Relaxed structures from a DFT study of Ruddlesden-Popper Sr5Ti4O13; (001) film clamped to the lattice of SrVO3

They can include metastable forms, forms that only their symmetry keeps from distorting, and reference structures, such as a clean host or a free molecule. Many lattices were held, and may come from another functional. Learned potentials proposed many of the starting structures, and made any amorphous part.

A crystal, started in the Ruddlesden–Popper n = 4 structure (Sr5Ti4O13), relaxed in PBEsol while clamped as a (001) film:
{"group": "Ccce", "origin": 2, "cell": {"a": 5.389, "b": 36.386, "c": 5.389}, "sites": [["O", "4b", 0, 0.25, 0.75], ["O", "8f", 0, 0.0319, 0.75], ["O", "8f", 0, 0.1413, 0.75], ["O", "16i", 0.2147, 0.1956, 0.0353], ["O", "16i", 0.2296, 0.0869, 0.4796], ["Sr", "4a", 0, 0.25, 0.25], ["Sr", "8f", 0, 0.0364, 0.25], ["Sr", "8f", 0, 0.1416, 0.25], ["Ti", "8f", 0, 0.0861, 0.75], ["Ti", "8f", 0, 0.1955, 0.75]]}

A crystal, started in the Ruddlesden–Popper n = 4 structure (Sr5Ti4O13), relaxed in r2SCAN+rVV10 while clamped as a (001) film:
{"group": "Ccce", "origin": 2, "cell": {"a": 5.4, "b": 36.42, "c": 5.4}, "sites": [["O", "4b", 0, 0.25, 0.75], ["O", "8f", 0, 0.032, 0.75], ["O", "8f", 0, 0.1413, 0.75], ["O", "16i", 0.2189, 0.1956, 0.0311], ["O", "16i", 0.2366, 0.087, 0.4866], ["Sr", "4a", 0, 0.25, 0.25], ["Sr", "8f", 0, 0.0365, 0.25], ["Sr", "8f", 0, 0.1415, 0.25], ["Ti", "8f", 0, 0.0862, 0.75], ["Ti", "8f", 0, 0.1955, 0.75]]}

A crystal, started in the Ruddlesden–Popper n = 4 structure (Sr5Ti4O13), relaxed in LDA while clamped as a (001) film:
{"group": "Ccce", "origin": 2, "cell": {"a": 5.34, "b": 36.064, "c": 5.34}, "sites": [["O", "4b", 0, 0.25, 0.75], ["O", "8f", 0, 0.0318, 0.75], ["O", "8f", 0, 0.1413, 0.75], ["O", "16i", 0.2124, 0.1955, 0.0376], ["O", "16i", 0.2273, 0.087, 0.4773], ["Sr", "4a", 0, 0.25, 0.25], ["Sr", "8f", 0, 0.0363, 0.25], ["Sr", "8f", 0, 0.1414, 0.25], ["Ti", "8f", 0, 0.0861, 0.75], ["Ti", "8f", 0, 0.1955, 0.75]]}
